Relaxed surfaces of Zr2Y2O7 (P1)

Miller indices refer to the conventional cell with roughly a = 6.4 Å, b = 3.7 Å, c = 6.5 Å, alpha = 90.0°, beta = 100.7°, gamma = 73.3°. A slab's termination, or an adsorbate's site, needn't be the most stable one. Unless it was free, the lattice is the bulk crystal's, which may come from another functional.

A (10-2) slab (56 O, 16 Y and 16 Zr atoms), relaxed in r2SCAN with the first 36 atoms held:
88
Lattice="7.403 0 0 0.2242 12.7032 0 0 0 27.5468" pbc="T T F"
Y 1.919 3.044 11.742
Y 5.621 3.044 11.742
Y 1.989 9.678 11.677
Y 5.691 9.678 11.677
Zr 3.808 6.256 11.763
Zr 7.509 6.256 11.763
Zr 0.105 0.1 11.997
Zr 3.807 0.1 11.997
O 0.088 4.148 12.442
O 3.79 4.148 12.442
O 3.834 10.837 12.543
O 7.536 10.837 12.543
O 1.902 0.893 12.615
O 5.603 0.893 12.615
O 3.654 6.554 13.773
O 7.356 6.554 13.773
O 2.021 9.163 13.893
O 5.722 9.163 13.893
O 0.044 0.358 14.236
O 3.745 0.358 14.236
O 1.928 2.957 14.382
O 5.63 2.957 14.382
Y 3.773 4.377 14.739
Y 7.475 4.377 14.739
Zr 1.89 0.954 14.824
Zr 5.591 0.954 14.824
Y 0.226 10.446 14.803
Y 3.927 10.446 14.803
Zr 2.113 7.501 15.058
Zr 5.815 7.501 15.058
O 2.096 11.55 15.503
O 5.798 11.55 15.503
O 1.917 5.536 15.605
O 5.618 5.536 15.605
O 0.209 8.295 15.676
O 3.91 8.295 15.676
O 3.776 4.469 7.941
O 1.999 7.205 7.917
O 5.623 7.207 7.918
O 3.853 10.909 8.037
O 7.557 11.279 8.018
O 1.946 0.842 8.265
O 5.465 0.858 8.257
Y 3.727 2.302 8.669
Zr 2.009 11.545 8.71
Zr 5.676 11.556 8.7
Y 7.432 2.013 8.769
Y 7.528 8.17 8.801
Y 3.837 8.47 8.779
Zr 2.138 5.452 8.892
Zr 5.451 5.453 8.895
O 1.708 3.431 9.344
O 7.497 5.926 9.325
O 5.798 3.435 9.366
O 1.926 9.511 9.397
O 5.778 9.521 9.393
O 3.8 6.355 9.633
O 1.911 11.884 10.695
O 5.565 11.883 10.685
O 0.035 1.751 10.843
O 3.742 1.84 10.811
O 1.957 5.675 11.137
O 5.653 5.685 11.14
O 7.543 8.201 11.175
O 3.846 8.315 11.264
O 5.325 1.345 16.738
O 1.712 1.305 16.777
O 0.093 3.855 16.936
O 3.801 3.882 16.964
O 5.764 7.501 17.079
O 2.059 7.892 17.31
O 0.365 10.381 17.374
O 3.78 10.385 17.356
Y 2.062 11.88 17.703
Y 5.705 5.17 17.83
Zr 7.44 8.347 17.845
Zr 4.087 8.355 17.839
Y 2.022 5.232 17.875
Y 5.763 11.553 17.871
Zr 3.992 2.187 18.145
Zr 0.253 2.229 18.173
O 7.347 0.255 18.525
O 0.175 6.349 18.531
O 3.889 6.362 18.529
O 3.719 0.227 18.582
O 5.762 9.29 18.795
O 1.976 3.016 18.885
O 5.709 3.002 18.887

A (10-1) slab (21 O, 6 Y and 6 Zr atoms), relaxed in r2SCAN with the first 11 atoms held:
33
Lattice="3.7015 0 0 -1.6934 8.0095 0 0 0 29.2364" pbc="T T F"
Y 0.071 6.034 12.506
O 1.928 4.586 12.719
O 1.917 7.436 12.863
O 0.044 2.128 13.578
Zr 1.89 2.904 13.893
O 0.103 6.405 14.751
Y 2.01 7.938 15.102
O 1.872 1.216 15.327
O 1.737 3.948 15.638
Zr 0.196 5.314 16.463
O 1.992 6.284 16.731
O 1.813 0.169 7.84
Y 0.007 1.683 7.809
O 1.857 2.926 7.91
O 1.914 5.874 8.718
Zr 0.055 6.608 9.066
O 0.014 2.104 9.887
Y 1.903 3.711 9.984
O 0.065 4.903 10.481
O -0.043 7.661 10.792
Zr 0.107 1.05 11.611
O 1.903 1.999 11.883
Y 1.857 2.25 17.302
O 0.014 0.939 17.354
O 0.015 3.703 17.895
O 0.142 6.351 18.313
Zr 1.986 7.339 18.622
O 1.877 0.603 19.428
Y 0.092 4.741 19.897
O 1.972 6.048 20.209
O 1.919 3.365 20.437
Zr 1.901 1.56 21.135
O 0.05 1.344 21.891

A (10-2) slab (84 O, 24 Y and 24 Zr atoms), relaxed in r2SCAN with the first 54 atoms held:
132
Lattice="11.1046 0 0 0.2242 12.7032 0 0 0 27.5468" pbc="T T F"
Y 1.919 3.044 11.742
Y 5.621 3.044 11.742
Y 9.322 3.044 11.742
Y 1.989 9.678 11.677
Y 5.691 9.678 11.677
Y 9.392 9.678 11.677
Zr 3.808 6.256 11.763
Zr 7.509 6.256 11.763
Zr 11.211 6.256 11.763
Zr 0.105 0.1 11.997
Zr 3.807 0.1 11.997
Zr 7.508 0.1 11.997
O 0.088 4.148 12.442
O 3.79 4.148 12.442
O 7.491 4.148 12.442
O 3.834 10.837 12.543
O 7.536 10.837 12.543
O 11.237 10.837 12.543
O 1.902 0.893 12.615
O 5.603 0.893 12.615
O 9.305 0.893 12.615
O 3.654 6.554 13.773
O 7.356 6.554 13.773
O 11.057 6.554 13.773
O 2.021 9.163 13.893
O 5.722 9.163 13.893
O 9.424 9.163 13.893
O 0.044 0.358 14.236
O 3.745 0.358 14.236
O 7.447 0.358 14.236
O 1.928 2.957 14.382
O 5.63 2.957 14.382
O 9.331 2.957 14.382
Y 3.773 4.377 14.739
Y 7.475 4.377 14.739
Y 11.176 4.377 14.739
Zr 1.89 0.954 14.824
Zr 5.591 0.954 14.824
Zr 9.293 0.954 14.824
Y 0.226 10.446 14.803
Y 3.927 10.446 14.803
Y 7.629 10.446 14.803
Zr 2.113 7.501 15.058
Zr 5.815 7.501 15.058
Zr 9.516 7.501 15.058
O 2.096 11.55 15.503
O 5.798 11.55 15.503
O 9.499 11.55 15.503
O 1.917 5.536 15.605
O 5.618 5.536 15.605
O 9.32 5.536 15.605
O 0.209 8.295 15.676
O 3.91 8.295 15.676
O 7.612 8.295 15.676
O 7.491 4.411 7.76
O 11.154 4.41 7.764
O 9.363 7.243 7.818
O 1.862 7.18 7.981
O 5.754 7.183 7.983
O 3.853 11.252 8.015
O 7.576 11.017 8.053
O 11.233 11.018 8.057
O 5.61 0.84 8.3
O 1.797 0.852 8.304
O 9.255 0.892 8.28
Zr 9.333 5.308 8.392
Y 7.445 2.3 8.688
Y 11.127 2.303 8.692
Zr 1.979 11.54 8.715
Zr 5.705 11.53 8.715
Zr 9.393 11.595 8.708
Y 3.732 2.02 8.773
Y 3.823 8.117 8.819
Y 7.571 8.345 8.843
Y 11.194 8.353 8.838
Zr 1.65 5.416 8.902
Zr 5.93 5.416 8.9
O 3.796 5.892 9.295
O 2.036 3.417 9.395
O 5.466 3.416 9.379
O 2.061 9.505 9.401
O 5.642 9.5 9.404
O 9.305 3.485 9.55
O 9.399 9.524 9.459
O 7.695 6.17 9.614
O 11.002 6.172 9.622
O 1.881 11.866 10.718
O 5.589 11.873 10.717
O 9.298 11.892 10.713
O 0.072 1.79 10.839
O 7.408 1.787 10.834
O 3.734 1.758 10.858
O 1.964 5.689 11.111
O 5.642 5.679 11.112
O 3.838 8.204 11.207
O 0.181 8.301 11.253
O 7.506 8.303 11.251
O 9.353 5.731 11.594
O 1.75 1.314 16.809
O 5.379 1.312 16.793
O 8.997 1.284 16.783
O 0.103 3.875 16.971
O 3.816 3.882 16.996
O 7.5 3.884 16.995
O 5.762 7.475 17.094
O 2.09 7.793 17.249
O 9.431 7.798 17.251
O 3.733 10.364 17.414
O 7.803 10.365 17.421
Y 5.703 5.173 17.826
Y 9.376 5.187 17.848
Zr 0.209 8.241 17.772
Zr 4.114 8.347 17.844
Zr 7.411 8.34 17.847
Y 2.079 11.895 17.758
Y 9.428 11.896 17.757
Y 2.048 5.197 17.858
O 0.223 10.264 17.884
Y 5.761 11.584 17.859
Zr 4.011 2.177 18.142
Zr 7.637 2.208 18.176
Zr 0.29 2.274 18.191
O 11.077 0.301 18.519
O 3.705 0.206 18.598
O 7.351 0.222 18.599
O 0.178 6.322 18.561
O 3.883 6.379 18.558
O 7.583 6.372 18.563
O 5.762 9.284 18.785
O 1.999 3.04 18.917
O 5.702 2.988 18.91
O 9.382 3.007 18.889
